Relaxed surfaces of FeCo2Si (Fm-3m)

Miller indices refer to the conventional cell with roughly a = 5.6 Å. A slab's termination, or an adsorbate's site, needn't be the most stable one. Unless it was free, the lattice is the bulk crystal's, which may come from another functional.

A (110) slab (12 Co, 6 Fe and 6 Si atoms, net moment 34.3 μB), relaxed in r2SCAN:
24
Lattice="3.9601 0 0 0 5.6004 0 0 0 24.0401" pbc="T T F"
Si 0 0 7.068
Fe 0 2.8 7.06
Co 1.98 1.362 7.161
Co 1.98 4.238 7.161
Si 1.98 2.8 9.019
Fe 1.98 0 9.069
Co 0 1.408 9.076
Co 0 4.193 9.076
Si 0 0 11.029
Co 1.98 1.41 11.042
Fe 0 2.8 11.033
Co 1.98 4.19 11.042
Fe 1.98 0 13.007
Co 0 1.39 12.998
Si 1.98 2.8 13.011
Co 0 4.21 12.998
Si 0 0 15.021
Co 1.98 1.392 14.964
Fe 0 2.8 14.971
Co 1.98 4.208 14.964
Co 0 1.438 16.879
Co 0 4.162 16.879
Fe 1.98 0 16.98
Si 1.98 2.8 16.972

A (331) slab (32 Co, 16 Fe and 16 Si atoms, net moment 91.5 μB), relaxed in r2SCAN:
64
Lattice="7.9201 0 0 1.98 8.6307 0 0 0 24.4185" pbc="T T F"
Fe 3.962 2.661 7.224
Co 2.008 1.24 7.555
Co 5.905 1.238 7.561
Si 5.946 8.551 7.721
Si 1.974 8.569 7.775
Co 3.964 7.319 8.139
Co 7.92 7.298 8.138
Fe 2.003 5.896 8.33
Fe 5.916 5.906 8.328
Co 3.957 4.512 8.726
Co 7.919 4.581 8.771
Si 1.945 3.219 8.895
Si 5.974 3.221 8.891
Co 7.921 1.837 9.277
Co 3.958 1.802 9.367
Fe 1.972 0.458 9.702
Fe 5.946 0.461 9.704
Co 1.974 7.706 10.008
Co 5.943 7.717 10.002
Si 3.964 6.362 10.263
Si 7.915 6.363 10.269
Co 1.983 5.006 10.598
Co 5.938 5.002 10.609
Fe 3.962 3.63 10.93
Fe 7.919 3.624 10.909
Co 1.982 2.293 11.24
Co 5.938 2.298 11.244
Si 7.918 0.928 11.541
Si 3.962 0.902 11.593
Co 3.956 8.168 11.92
Co 7.924 8.173 11.922
Fe 1.979 6.811 12.213
Fe 5.941 6.816 12.205
Co 3.965 5.46 12.499
Co 7.916 5.455 12.496
Si 1.978 4.095 12.826
Si 5.942 4.069 12.877
Co 3.958 2.703 13.178
Co 7.922 2.699 13.174
Fe 1.978 1.366 13.488
Fe 5.942 1.373 13.51
Co 1.982 8.625 13.809
Co 5.937 8.621 13.821
Si 7.925 7.265 14.15
Si 3.956 7.266 14.156
Co 1.977 5.911 14.416
Co 5.946 5.921 14.41
Fe 3.968 4.539 14.717
Fe 7.914 4.536 14.715
Co 1.982 3.195 15.051
Co 5.939 3.16 15.141
Si 3.995 1.778 15.524
Si 7.887 1.776 15.528
Co 5.941 0.416 15.647
Co 1.983 0.485 15.692
Fe 2.004 7.721 16.091
Fe 5.917 7.732 16.089
Co 3.957 6.308 16.279
Co 7.92 6.329 16.28
Si 5.946 5.058 16.643
Si 1.974 5.077 16.697
Co 3.932 3.757 16.864
Co 7.955 3.758 16.858
Fe 1.978 2.336 17.194

A (211) slab (18 Co, 9 Fe and 9 Si atoms, net moment 52.2 μB), relaxed in r2SCAN:
36
Lattice="3.9601 0 0 0 9.7001 0 0 0 23.2854" pbc="T T F"
Fe 0 1.689 7.132
Co 0 4.167 7.23
Si 0 6.531 7.192
Co 0 8.882 7.191
Si 1.98 3.232 8.104
Fe 1.98 8.046 8.121
Co 1.98 0.815 8.19
Co 1.98 5.634 8.249
Co 0 2.427 9.35
Si 0 9.675 9.345
Fe 0 4.862 9.409
Co 0 7.273 9.424
Fe 1.98 1.61 10.474
Co 1.98 4.025 10.512
Si 1.98 6.459 10.495
Co 1.98 8.881 10.497
Co 0 0.803 11.607
Si 0 3.233 11.643
Fe 0 8.083 11.643
Co 0 5.664 11.679
Si 1.98 0.007 12.79
Co 1.98 2.442 12.773
Fe 1.98 4.857 12.811
Co 1.98 7.286 12.788
Fe 0 1.605 13.876
Co 0 4.04 13.935
Si 0 6.492 13.94
Co 0 8.893 13.862
Co 1.98 0.833 15.036
Co 1.98 5.652 15.095
Si 1.98 3.235 15.181
Fe 1.98 8.121 15.164
Co 0 2.3 16.055
Co 0 7.285 16.094
Si 0 9.636 16.093
Fe 0 4.778 16.153

A (210) slab (36 Co, 18 Fe and 18 Si atoms, net moment 103.1 μB), relaxed in r2SCAN:
72
Lattice="5.6004 0 0 0 12.5228 0 0 0 25.4105" pbc="T T F"
Fe 2.8 3.759 7.15
Si 0 3.653 7.224
Co 1.406 1.895 7.828
Co 4.194 1.895 7.828
Co 1.451 8.12 7.827
Co 4.149 8.12 7.827
Fe 0 6.267 8.241
Si 0 0.002 8.33
Si 2.8 6.285 8.348
Fe 2.8 12.498 8.319
Co 1.416 4.39 8.985
Co 4.184 4.39 8.985
Co 1.368 10.642 8.992
Co 4.232 10.642 8.992
Si 0 8.765 9.539
Fe 0 2.502 9.626
Si 2.8 2.5 9.612
Fe 2.8 8.802 9.557
Co 1.41 0.622 10.233
Co 4.19 0.622 10.233
Co 1.386 6.861 10.22
Co 4.215 6.861 10.22
Si 0 5.002 10.836
Fe 2.8 5.017 10.839
Si 2.8 11.24 10.787
Fe 0 11.265 10.815
Co 1.408 3.137 11.486
Co 4.192 3.137 11.486
Co 1.391 9.389 11.473
Co 4.21 9.389 11.473
Si 0 1.244 12.087
Fe 2.8 1.246 12.096
Fe 0 7.516 12.062
Si 2.8 7.517 12.053
Co 1.399 5.635 12.705
Co 4.202 5.635 12.705
Co 1.412 11.897 12.705
Co 4.188 11.897 12.705
Fe 0 3.755 13.348
Si 0 10.026 13.324
Fe 2.8 10.024 13.315
Si 2.8 3.753 13.357
Co 1.391 1.882 13.937
Co 4.21 1.882 13.937
Co 1.408 8.134 13.925
Co 4.192 8.134 13.925
Fe 0 0.005 14.596
Si 2.8 0.031 14.624
Si 0 6.269 14.575
Fe 2.8 6.254 14.571
Co 1.386 4.409 15.191
Co 4.215 4.409 15.191
Co 1.41 10.648 15.178
Co 4.19 10.648 15.178
Fe 0 8.769 15.784
Si 2.8 8.771 15.798
Si 0 2.506 15.871
Fe 2.8 2.468 15.854
Co 1.368 0.628 16.418
Co 4.232 0.628 16.418
Co 1.416 6.881 16.426
Co 4.184 6.881 16.426
Si 2.8 4.986 17.062
Si 0 11.269 17.08
Fe 2.8 11.295 17.091
Fe 0 5.004 17.169
Co 1.451 3.151 17.584
Co 4.149 3.151 17.584
Co 1.406 9.375 17.583
Co 4.194 9.375 17.583
Si 0 7.617 18.186
Fe 2.8 7.511 18.261
